Relaxed structures from a DFT study of Cl substituting for Ni at the coincidence interface of NiAl(110) with Si-terminated 3C-SiC(111)

They can include metastable forms and reference structures, such as a clean host or a free molecule. Learned potentials proposed many of the starting structures, and made any amorphous part.

A slab (Al60C56ClNi59Si56, net moment 12.5 μB), relaxed in r2SCAN with the first 48 atoms held:
232
Lattice="0 8.0993 0 -14.3177 0 0 0 0 33.24" pbc="T T F"
Si -14.271 0.016 14.029
Si -2.995 0.574 14.04
Si -0.983 2.911 14
Si -4.018 3.498 13.998
Si -13.252 5.197 14.044
Si -1.98 5.768 14.022
Si -5.034 6.35 14.031
Si -8.126 6.944 14.022
Si -6.059 1.154 14.105
Si -9.154 1.729 14.142
Si -12.248 2.318 14.051
Si -7.07 4.089 14.058
Si -10.185 4.643 14.057
Si -11.228 7.547 14.056
C -2.678 2.324 14.635
C -5.705 2.917 14.592
C -0.622 4.632 14.622
C -3.672 5.217 14.618
C -12.92 6.954 14.571
C -1.64 7.537 14.625
C -4.682 0.003 14.721
C -10.888 1.192 14.744
C -13.958 1.771 14.692
C -8.787 3.513 14.713
C -11.867 4.051 14.686
C -6.752 5.821 14.674
C -9.829 6.373 14.699
C -7.776 0.564 14.789
Al -10.721 2.905 16.445
Ni -0.546 0.825 16.458
Ni -3.714 1.017 16.47
Al -13.605 2.851 16.503
Al -2.242 3.004 16.506
Al -5.167 3.062 16.527
Ni -9.293 4.966 16.465
Al -13.447 6.874 16.506
Al -2.092 6.977 16.52
Al -7.948 3.015 16.563
Ni -12.108 4.766 16.646
Ni -0.666 4.854 16.634
Ni -3.642 5.084 16.633
Ni -6.503 5.178 16.638
Al -10.624 6.894 16.598
Al -7.863 7.052 16.592
Al -5.022 7.127 16.579
Ni -11.882 0.852 16.651
Ni -6.678 0.978 16.685
Ni -9.283 0.918 16.761
Cl -9.181 1.706 4.449
Si -3.042 0.544 6.499
Si -6.111 1.128 6.513
Si -9.175 1.708 6.523
Si -12.24 2.284 6.515
Si -0.992 2.858 6.503
Si -4.068 3.439 6.505
Si -7.132 4.021 6.521
Si -10.195 4.6 6.526
Si -13.258 5.175 6.509
Si -2.016 5.751 6.497
Si -5.089 6.333 6.502
Si -8.153 6.914 6.519
Si -11.217 7.491 6.518
Si -14.285 8.065 6.503
C -7.818 0.566 7.119
C -10.86 1.139 7.119
C -13.941 1.709 7.108
C -2.697 2.289 7.099
C -5.766 2.87 7.118
C -8.832 3.437 7.127
C -11.893 4.026 7.122
C -0.644 4.604 7.099
C -3.718 5.184 7.099
C -6.787 5.765 7.117
C -9.849 6.343 7.124
C -12.916 6.919 7.114
C -1.671 7.495 7.098
C -4.743 8.075 7.106
Si -7.803 0.566 9.025
Si -10.869 1.142 9.025
Si -13.94 1.716 9.009
Si -2.695 2.296 9.003
Si -5.762 2.876 9.024
Si -8.824 3.453 9.034
Si -11.889 4.032 9.027
Si -0.641 4.612 9.002
Si -3.713 5.191 9.002
Si -6.781 5.771 9.018
Si -9.846 6.352 9.028
Si -12.913 6.924 9.016
Si -1.667 7.501 9.002
Si -4.737 8.082 9.009
C -12.567 0.569 9.631
C -1.327 1.146 9.613
C -4.396 1.723 9.628
C -13.592 3.458 9.622
C -2.342 4.041 9.605
C -5.413 4.623 9.625
C -8.479 5.2 9.639
C -11.542 5.778 9.639
C -0.295 6.355 9.62
C -3.367 6.933 9.617
C -6.437 7.515 9.632
C -9.501 8.096 9.649
C -7.46 2.304 9.659
C -10.522 2.881 9.658
Si -9.499 0.006 11.547
Si -12.572 0.575 11.529
Si -1.327 1.154 11.508
Si -4.392 1.73 11.529
Si -13.593 3.471 11.517
Si -2.339 4.053 11.498
Si -5.405 4.628 11.522
Si -8.472 5.199 11.535
Si -11.544 5.78 11.538
Si -0.29 6.361 11.521
Si -3.358 6.941 11.516
Si -6.425 7.523 11.53
Si -7.451 2.308 11.567
Si -10.519 2.886 11.561
C -14.275 0.018 12.129
C -3.024 0.584 12.137
C -0.978 2.897 12.111
C -4.033 3.479 12.106
C -13.238 5.202 12.132
C -1.99 5.793 12.116
C -5.06 6.377 12.134
C -8.13 6.952 12.146
C -6.09 1.149 12.179
C -9.153 1.736 12.214
C -12.23 2.316 12.158
C -7.105 4.06 12.153
C -10.169 4.632 12.161
C -11.192 7.531 12.159
Al -2.14 0.928 18.431
Ni -0.648 6.974 18.449
Al -13.551 0.882 18.499
Al -5.045 0.973 18.535
Ni -0.721 2.915 18.511
Ni -6.509 3.004 18.524
Ni -3.642 2.977 18.47
Al -2.143 4.974 18.544
Ni -12.101 6.944 18.511
Ni -3.56 7.025 18.526
Ni -12.13 2.878 18.56
Ni -9.331 2.938 18.562
Al -13.565 4.923 18.567
Al -10.698 4.936 18.574
Al -7.905 4.994 18.582
Al -5.04 5.017 18.579
Ni -9.277 7.005 18.611
Ni -6.459 7.058 18.612
Al -10.703 0.899 18.681
Al -7.898 0.952 18.701
Ni -3.563 0.917 20.494
Ni -0.712 0.935 20.482
Al -2.153 2.939 20.531
Al -2.122 7.004 20.539
Ni -12.175 0.936 20.607
Ni -6.429 0.909 20.625
Al -13.596 2.937 20.571
Al -10.726 2.947 20.636
Al -5.021 2.948 20.57
Al -7.884 2.956 20.633
Ni -12.162 4.96 20.577
Ni -9.306 4.983 20.598
Ni -6.444 4.979 20.588
Ni -3.568 4.968 20.57
Ni -0.709 4.966 20.566
Al -13.591 6.995 20.552
Al -10.743 6.987 20.619
Al -7.868 6.995 20.645
Al -4.988 7.004 20.59
Ni -9.307 0.915 20.709
Al -2.138 0.918 22.546
Al -13.625 0.921 22.579
Al -4.975 0.922 22.587
Ni -6.437 2.934 22.649
Ni -3.556 2.95 22.587
Ni -0.723 2.95 22.598
Al -13.6 4.97 22.59
Al -10.74 4.968 22.625
Al -7.87 4.963 22.628
Al -4.998 4.962 22.594
Al -2.139 4.97 22.582
Ni -12.194 7.004 22.619
Ni -6.411 6.99 22.644
Ni -3.557 6.986 22.614
Ni -0.717 6.987 22.594
Al -10.759 0.921 22.656
Al -7.85 0.92 22.66
Ni -12.167 2.945 22.662
Ni -9.306 2.929 22.715
Ni -9.309 7.003 22.657
Ni -12.206 0.936 24.623
Ni -6.399 0.931 24.625
Ni -3.551 0.915 24.595
Ni -0.728 0.917 24.592
Al -13.636 2.942 24.617
Al -4.968 2.945 24.609
Al -2.144 2.943 24.608
Ni -12.188 4.944 24.613
Ni -9.305 4.992 24.629
Ni -6.414 4.957 24.611
Ni -3.559 4.974 24.609
Ni -0.72 4.964 24.61
Al -13.612 6.99 24.622
Al -10.764 6.99 24.65
Al -4.986 6.992 24.635
Al -2.136 6.992 24.619
Ni -9.306 0.893 24.651
Al -7.848 6.99 24.655
Al -10.704 2.943 24.765
Al -7.896 2.944 24.756
Ni -12.288 2.938 26.543
Ni -6.315 2.943 26.535
Ni -3.54 2.946 26.539
Ni -0.75 2.944 26.545
Ni -12.233 6.992 26.549
Ni -3.55 6.992 26.546
Ni -0.724 6.989 26.541
Ni -9.306 6.996 26.572
Ni -6.374 6.997 26.554
Al -10.795 0.899 26.692
Al -7.813 0.903 26.689
Al -2.141 0.915 26.741
Al -10.787 4.986 26.69
Al -7.817 4.986 26.686
Al -2.142 4.971 26.741
Al -13.641 0.916 26.758
Al -4.962 0.918 26.754
Al -13.629 4.967 26.753
Al -4.974 4.971 26.753

A slab (Al60C56ClNi59Si56, net moment 13.5 μB), relaxed in r2SCAN with the first 48 atoms held:
232
Lattice="0 8.0993 0 -14.3177 0 0 0 0 33.24" pbc="T T F"
Si -14.271 0.016 14.029
Si -2.995 0.574 14.04
Si -0.983 2.911 14
Si -4.018 3.498 13.998
Si -13.252 5.197 14.044
Si -1.98 5.768 14.022
Si -5.034 6.35 14.031
Si -8.126 6.944 14.022
Si -6.059 1.154 14.105
Si -9.154 1.729 14.142
Si -12.248 2.318 14.051
Si -7.07 4.089 14.058
Si -10.185 4.643 14.057
Si -11.228 7.547 14.056
C -2.678 2.324 14.635
C -5.705 2.917 14.592
C -0.622 4.632 14.622
C -3.672 5.217 14.618
C -12.92 6.954 14.571
C -1.64 7.537 14.625
C -4.682 0.003 14.721
C -10.888 1.192 14.744
C -13.958 1.771 14.692
C -8.787 3.513 14.713
C -11.867 4.051 14.686
C -6.752 5.821 14.674
C -9.829 6.373 14.699
C -7.776 0.564 14.789
Al -10.721 2.905 16.445
Ni -0.546 0.825 16.458
Ni -3.714 1.017 16.47
Al -13.605 2.851 16.503
Al -2.242 3.004 16.506
Al -5.167 3.062 16.527
Ni -9.293 4.966 16.465
Al -13.447 6.874 16.506
Al -2.092 6.977 16.52
Al -7.948 3.015 16.563
Ni -12.108 4.766 16.646
Ni -0.666 4.854 16.634
Ni -3.642 5.084 16.633
Ni -6.503 5.178 16.638
Al -10.624 6.894 16.598
Al -7.863 7.052 16.592
Al -5.022 7.127 16.579
Ni -11.882 0.852 16.651
Ni -6.678 0.978 16.685
Ni -9.283 0.918 16.761
Si -3.042 0.544 6.5
Si -6.114 1.128 6.512
Si -9.175 1.708 6.521
Si -12.237 2.284 6.515
Si -0.993 2.858 6.503
Si -4.07 3.438 6.506
Si -7.136 4.019 6.519
Si -10.193 4.599 6.524
Si -13.256 5.174 6.51
Si -2.016 5.751 6.498
Si -5.091 6.333 6.503
Si -8.154 6.916 6.517
Si -11.215 7.493 6.516
Si -14.284 8.065 6.504
C -7.809 0.558 7.125
C -10.873 1.135 7.125
C -13.941 1.709 7.106
C -2.697 2.288 7.098
C -5.767 2.869 7.119
C -8.83 3.448 7.134
C -11.892 4.025 7.123
C -0.644 4.603 7.098
C -3.719 5.183 7.098
C -6.787 5.764 7.114
C -9.85 6.344 7.125
C -12.915 6.918 7.112
C -1.67 7.494 7.097
C -4.742 8.076 7.104
Si -7.803 0.566 9.028
Si -10.869 1.142 9.027
Si -13.94 1.716 9.009
Si -2.695 2.295 9.003
Si -5.763 2.875 9.024
Si -8.824 3.454 9.037
Si -11.888 4.032 9.027
Si -0.64 4.611 9.002
Si -3.714 5.191 9.002
Si -6.781 5.771 9.017
Si -9.845 6.351 9.027
Si -12.912 6.924 9.015
Si -1.667 7.501 9.002
Si -4.737 8.082 9.008
C -12.569 0.569 9.634
C -1.327 1.146 9.613
C -4.396 1.723 9.628
C -13.592 3.457 9.622
C -2.343 4.041 9.605
C -5.414 4.623 9.625
C -8.479 5.201 9.642
C -11.542 5.778 9.64
C -0.294 6.355 9.62
C -3.367 6.933 9.616
C -6.436 7.513 9.634
C -9.501 8.096 9.649
C -7.46 2.303 9.659
C -10.522 2.88 9.658
Si -9.499 0.006 11.547
Si -12.573 0.575 11.53
Si -1.327 1.154 11.508
Si -4.392 1.73 11.529
Si -13.593 3.47 11.517
Si -2.339 4.053 11.498
Si -5.406 4.628 11.521
Si -8.472 5.2 11.536
Si -11.544 5.78 11.538
Si -0.29 6.361 11.52
Si -3.358 6.941 11.515
Si -6.425 7.522 11.53
Si -7.451 2.308 11.567
Si -10.519 2.886 11.561
C -14.276 0.018 12.13
C -3.024 0.584 12.137
C -0.978 2.897 12.111
C -4.033 3.478 12.106
C -13.239 5.202 12.132
C -1.99 5.793 12.116
C -5.059 6.376 12.135
C -8.13 6.952 12.147
C -6.089 1.149 12.18
C -9.153 1.736 12.214
C -12.23 2.316 12.158
C -7.105 4.06 12.154
C -10.169 4.632 12.162
C -11.192 7.531 12.16
Al -2.137 0.93 18.431
Ni -0.646 6.977 18.445
Al -13.55 0.884 18.499
Al -5.046 0.975 18.533
Ni -0.718 2.917 18.517
Ni -6.51 3.007 18.524
Ni -3.639 2.979 18.471
Al -2.14 4.976 18.544
Ni -12.099 6.944 18.516
Ni -3.558 7.027 18.523
Ni -12.131 2.879 18.563
Ni -9.333 2.936 18.562
Al -13.566 4.925 18.566
Al -10.699 4.936 18.573
Al -7.907 4.995 18.581
Al -5.04 5.019 18.577
Ni -9.28 7.005 18.613
Ni -6.461 7.06 18.609
Al -10.704 0.902 18.682
Al -7.899 0.953 18.7
Ni -3.562 0.924 20.488
Ni -0.703 0.936 20.488
Al -2.148 2.942 20.533
Al -2.12 7.008 20.529
Ni -12.176 0.944 20.608
Ni -6.433 0.913 20.623
Al -13.594 2.942 20.577
Al -10.728 2.953 20.642
Al -7.886 2.961 20.631
Al -5.022 2.952 20.566
Ni -12.16 4.965 20.576
Ni -9.31 4.988 20.596
Ni -6.448 4.984 20.584
Ni -3.567 4.97 20.566
Ni -0.703 4.971 20.567
Al -13.585 6.999 20.553
Al -10.743 6.993 20.627
Al -7.873 7.001 20.644
Al -4.989 7.008 20.58
Ni -9.31 0.924 20.71
Al -2.14 0.922 22.535
Al -13.61 0.928 22.6
Al -4.974 0.925 22.575
Ni -6.44 2.937 22.643
Ni -3.554 2.953 22.579
Ni -0.712 2.951 22.61
Al -13.598 4.975 22.599
Al -10.741 4.97 22.633
Al -7.87 4.968 22.625
Al -4.999 4.963 22.584
Al -2.137 4.973 22.574
Ni -12.186 7.014 22.628
Ni -6.41 6.993 22.627
Ni -3.558 6.988 22.597
Ni -0.717 6.996 22.574
Al -10.759 0.933 22.669
Al -7.858 0.925 22.667
Ni -9.3 2.94 22.715
Ni -12.177 2.955 22.669
Ni -9.312 7.015 22.664
Ni -6.383 0.93 24.61
Ni -3.556 0.916 24.585
Ni -0.75 0.922 24.576
Al -4.967 2.944 24.597
Al -2.149 2.945 24.602
Ni -9.288 4.98 24.644
Ni -6.404 4.951 24.603
Ni -3.563 4.972 24.601
Ni -0.737 4.963 24.601
Al -13.635 6.994 24.601
Al -10.757 6.983 24.643
Al -7.825 6.986 24.634
Al -4.983 6.99 24.616
Al -2.143 6.993 24.6
Ni -12.169 0.938 24.699
Ni -9.31 0.889 24.7
Al -13.63 2.941 24.66
Al -10.716 2.946 24.735
Ni -12.196 4.94 24.65
Al -7.894 2.934 24.762
Ni -6.301 2.933 26.531
Ni -3.549 2.941 26.534
Ni -12.281 7.007 26.525
Ni -6.35 6.981 26.546
Ni -3.556 6.987 26.533
Ni -0.758 6.987 26.529
Ni -0.788 2.941 26.554
Ni -12.259 3.014 26.602
Ni -9.234 6.968 26.552
Al -10.746 0.776 26.747
Al -13.692 0.915 26.702
Al -7.762 0.881 26.677
Al -2.157 0.911 26.741
Al -13.668 4.98 26.742
Al -7.786 4.969 26.691
Al -2.155 4.969 26.742
Al -10.784 5.091 26.654
Al -4.956 0.909 26.753
Al -4.968 4.961 26.752
Cl -10.903 2.306 28.395
